Relaxed structures from a DFT study of CNH2 adsorbed on W(110)

They can include metastable forms and reference structures, such as a clean host or a free molecule. Learned potentials proposed many of the starting structures, and made any amorphous part.

A slab (CH2NW64), relaxed in rev-vdW-DF2 with the first 32 atoms held:
68
Lattice="10.9878 0 0 -3.6626 10.3594 0 0 0 22.5" pbc="T T F"
W 0 0 6
W 2.747 0 6
W 5.494 0 6
W 8.241 0 6
W -0.916 2.59 6
W 1.831 2.59 6
W 4.578 2.59 6
W 7.325 2.59 6
W -1.831 5.18 6
W 0.916 5.18 6
W 3.663 5.18 6
W 6.41 5.18 6
W -2.747 7.769 6
W 0 7.769 6
W 2.747 7.769 6
W 5.494 7.769 6
W 0.916 1.295 8.243
W 3.663 1.295 8.243
W 6.41 1.295 8.243
W 9.156 1.295 8.243
W 0 3.885 8.243
W 2.747 3.885 8.243
W 5.494 3.885 8.243
W 8.241 3.885 8.243
W -0.916 6.475 8.243
W 1.831 6.475 8.243
W 4.578 6.475 8.243
W 7.325 6.475 8.243
W -1.831 9.064 8.243
W 0.916 9.064 8.243
W 3.663 9.064 8.243
W 6.41 9.064 8.243
W 2.745 0.006 10.495
W 5.49 0.011 10.494
W 8.242 0.001 10.483
W -0.914 2.588 10.486
W 1.843 2.594 10.497
W 4.599 2.6 10.463
W 7.328 2.588 10.488
W -1.829 5.176 10.489
W 0.914 5.181 10.483
W 3.66 5.18 10.492
W 6.413 5.183 10.495
W -0.009 7.771 10.492
W 2.746 7.77 10.485
W 5.492 7.768 10.488
W 8.24 7.757 10.478
W -3.652 10.353 10.497
W 2.738 3.894 12.641
W 5.49 3.866 12.649
W 0.981 9.027 12.639
W 6.403 9.06 12.639
W 0.859 1.336 12.714
W 3.661 1.265 12.738
W 6.393 1.286 12.664
W 9.159 1.292 12.66
W -0.006 3.899 12.66
W 8.236 3.875 12.658
W -0.908 6.464 12.658
W 1.83 6.477 12.663
W 4.584 6.468 12.654
W 7.33 6.464 12.65
W -1.821 9.051 12.731
W 3.674 9.064 12.658
C 2.258 0.456 14.017
N -1.596 9.73 14.909
H -0.787 9.401 15.446
H -2.461 9.73 15.456

A slab (CH2NW64), relaxed in rev-vdW-DF2 with the first 32 atoms held:
68
Lattice="10.9878 0 0 -3.6626 10.3594 0 0 0 22.5" pbc="T T F"
W 0 0 6
W 2.747 0 6
W 5.494 0 6
W 8.241 0 6
W -0.916 2.59 6
W 1.831 2.59 6
W 4.578 2.59 6
W 7.325 2.59 6
W -1.831 5.18 6
W 0.916 5.18 6
W 3.663 5.18 6
W 6.41 5.18 6
W -2.747 7.769 6
W 0 7.769 6
W 2.747 7.769 6
W 5.494 7.769 6
W 0.916 1.295 8.243
W 3.663 1.295 8.243
W 6.41 1.295 8.243
W 9.156 1.295 8.243
W 0 3.885 8.243
W 2.747 3.885 8.243
W 5.494 3.885 8.243
W 8.241 3.885 8.243
W -0.916 6.475 8.243
W 1.831 6.475 8.243
W 4.578 6.475 8.243
W 7.325 6.475 8.243
W -1.831 9.064 8.243
W 0.916 9.064 8.243
W 3.663 9.064 8.243
W 6.41 9.064 8.243
W 10.059 2.56 10.45
W 2.771 7.792 10.45
W 2.744 0 10.49
W 5.491 0.007 10.489
W 1.824 2.594 10.501
W 4.566 2.598 10.497
W 7.318 2.59 10.489
W -1.828 5.169 10.498
W 0.909 5.184 10.487
W 3.656 5.185 10.501
W 6.408 5.182 10.49
W -2.733 7.759 10.5
W 0.011 7.77 10.498
W 5.504 7.767 10.488
W -3.657 10.351 10.488
W 4.58 10.358 10.49
W 9.165 1.3 12.641
W 8.234 3.877 12.65
W 0.921 9.072 12.65
W 3.661 9.055 12.64
W 0.925 1.28 12.666
W 3.654 1.314 12.663
W 6.409 1.295 12.659
W -0.026 3.835 12.661
W 2.759 3.876 12.712
W 5.473 3.886 12.663
W -0.956 6.503 12.748
W 1.869 6.515 12.661
W 4.596 6.471 12.666
W 7.321 6.469 12.666
W -1.828 9.07 12.666
W 6.414 9.061 12.659
C 0.607 5.397 13.918
N -0.235 5.993 14.901
H -0.842 5.375 15.447
H 0.145 6.771 15.447

A slab (CH2NW64), relaxed in rev-vdW-DF2 with the first 32 atoms held:
68
Lattice="10.9878 0 0 -3.6626 10.3594 0 0 0 22.5" pbc="T T F"
W 0 0 6
W 2.747 0 6
W 5.494 0 6
W 8.241 0 6
W -0.916 2.59 6
W 1.831 2.59 6
W 4.578 2.59 6
W 7.325 2.59 6
W -1.831 5.18 6
W 0.916 5.18 6
W 3.663 5.18 6
W 6.41 5.18 6
W -2.747 7.769 6
W 0 7.769 6
W 2.747 7.769 6
W 5.494 7.769 6
W 0.916 1.295 8.243
W 3.663 1.295 8.243
W 6.41 1.295 8.243
W 9.156 1.295 8.243
W 0 3.885 8.243
W 2.747 3.885 8.243
W 5.494 3.885 8.243
W 8.241 3.885 8.243
W -0.916 6.475 8.243
W 1.831 6.475 8.243
W 4.578 6.475 8.243
W 7.325 6.475 8.243
W -1.831 9.064 8.243
W 0.916 9.064 8.243
W 3.663 9.064 8.243
W 6.41 9.064 8.243
W -0.004 0.011 10.494
W 2.748 0.001 10.483
W 8.238 0.006 10.496
W -0.895 2.6 10.464
W 1.834 2.588 10.488
W 4.58 2.588 10.486
W 7.337 2.594 10.497
W 0.919 5.183 10.495
W 3.665 5.176 10.489
W 6.407 5.181 10.483
W 9.154 5.18 10.492
W -2.748 7.77 10.485
W -0.002 7.768 10.488
W 2.746 7.757 10.479
W 5.484 7.771 10.492
W 1.842 10.352 10.496
W -0.004 3.866 12.649
W 8.231 3.894 12.642
W 6.474 9.027 12.639
W 0.908 9.061 12.639
W 0.899 1.286 12.664
W 3.665 1.292 12.66
W 6.352 1.336 12.713
W 9.155 1.266 12.738
W 2.742 3.875 12.658
W 5.488 3.899 12.66
W -0.91 6.468 12.654
W 1.836 6.464 12.651
W 4.586 6.464 12.658
W 7.323 6.477 12.663
W -1.82 9.064 12.658
W 3.672 9.051 12.731
C 7.75 0.457 14.016
N 3.897 9.733 14.911
H 4.705 9.408 15.45
H 3.032 9.734 15.457

A slab (CH2NW64), relaxed in rev-vdW-DF2 with the first 32 atoms held:
68
Lattice="10.9878 0 0 -3.6626 10.3594 0 0 0 22.5" pbc="T T F"
W 0 0 6
W 2.747 0 6
W 5.494 0 6
W 8.241 0 6
W -0.916 2.59 6
W 1.831 2.59 6
W 4.578 2.59 6
W 7.325 2.59 6
W -1.831 5.18 6
W 0.916 5.18 6
W 3.663 5.18 6
W 6.41 5.18 6
W -2.747 7.769 6
W 0 7.769 6
W 2.747 7.769 6
W 5.494 7.769 6
W 0.916 1.295 8.243
W 3.663 1.295 8.243
W 6.41 1.295 8.243
W 9.156 1.295 8.243
W 0 3.885 8.243
W 2.747 3.885 8.243
W 5.494 3.885 8.243
W 8.241 3.885 8.243
W -0.916 6.475 8.243
W 1.831 6.475 8.243
W 4.578 6.475 8.243
W 7.325 6.475 8.243
W -1.831 9.064 8.243
W 0.916 9.064 8.243
W 3.663 9.064 8.243
W 6.41 9.064 8.243
W 8.265 0.023 10.449
W 0.902 5.15 10.45
W 5.505 0 10.498
W -0.914 2.588 10.49
W 1.837 2.581 10.488
W 4.576 2.59 10.49
W 7.322 2.597 10.489
W 3.655 5.184 10.501
W 6.398 5.188 10.497
W 9.149 5.18 10.489
W -2.748 7.772 10.49
W 0.004 7.759 10.498
W 2.741 7.774 10.487
W 5.488 7.775 10.501
W -0.901 10.349 10.5
W -3.653 10.357 10.488
W 9.155 1.286 12.641
W 0.008 3.89 12.64
W -0.922 6.467 12.65
W 0.92 1.292 12.66
W 3.666 1.3 12.666
W 6.415 1.303 12.65
W 2.756 3.87 12.666
W 5.485 3.904 12.664
W 8.241 3.885 12.659
W 1.806 6.425 12.661
W 4.59 6.466 12.712
W 7.304 6.477 12.664
W -1.835 9.059 12.667
W 0.875 9.093 12.748
W 3.701 9.105 12.661
W 6.427 9.061 12.666
C 2.44 7.987 13.917
N 1.6 8.581 14.902
H 0.996 7.961 15.45
H 1.983 9.358 15.449

A slab (CH2NW64), relaxed in rev-vdW-DF2 with the first 32 atoms held:
68
Lattice="10.9878 0 0 -3.6626 10.3594 0 0 0 22.5" pbc="T T F"
W 0 0 6
W 2.747 0 6
W 5.494 0 6
W 8.241 0 6
W -0.916 2.59 6
W 1.831 2.59 6
W 4.578 2.59 6
W 7.325 2.59 6
W -1.831 5.18 6
W 0.916 5.18 6
W 3.663 5.18 6
W 6.41 5.18 6
W -2.747 7.769 6
W 0 7.769 6
W 2.747 7.769 6
W 5.494 7.769 6
W 0.916 1.295 8.243
W 3.663 1.295 8.243
W 6.41 1.295 8.243
W 9.156 1.295 8.243
W 0 3.885 8.243
W 2.747 3.885 8.243
W 5.494 3.885 8.243
W 8.241 3.885 8.243
W -0.916 6.475 8.243
W 1.831 6.475 8.243
W 4.578 6.475 8.243
W 7.325 6.475 8.243
W -1.831 9.064 8.243
W 0.916 9.064 8.243
W 3.663 9.064 8.243
W 6.41 9.064 8.243
W 8.258 0.025 10.452
W -0.916 2.59 10.488
W 1.835 2.581 10.489
W 4.579 2.59 10.491
W 7.321 2.599 10.489
W 0.897 5.156 10.452
W 3.652 5.183 10.502
W 6.397 5.189 10.497
W 9.147 5.181 10.489
W -2.747 7.769 10.491
W 0.006 7.761 10.501
W 2.747 7.769 10.486
W 5.487 7.778 10.502
W -3.653 10.358 10.489
W -0.903 10.351 10.497
W 1.842 10.356 10.501
W 9.147 1.282 12.637
W 0.009 3.898 12.637
W 0.919 1.293 12.656
W 3.671 1.278 12.659
W 6.402 1.3 12.661
W 2.754 3.879 12.66
W 5.486 3.9 12.659
W 8.237 3.888 12.655
W 1.805 6.439 12.679
W -0.923 6.48 12.661
W 4.564 6.484 12.705
W 7.308 6.477 12.659
W -1.812 9.063 12.659
W 0.93 9.055 12.706
W 3.687 9.101 12.679
W 6.417 9.06 12.66
C 2.791 7.739 14.021
N 2.851 7.696 15.387
H 2.287 7.036 15.917
H 3.285 8.448 15.917
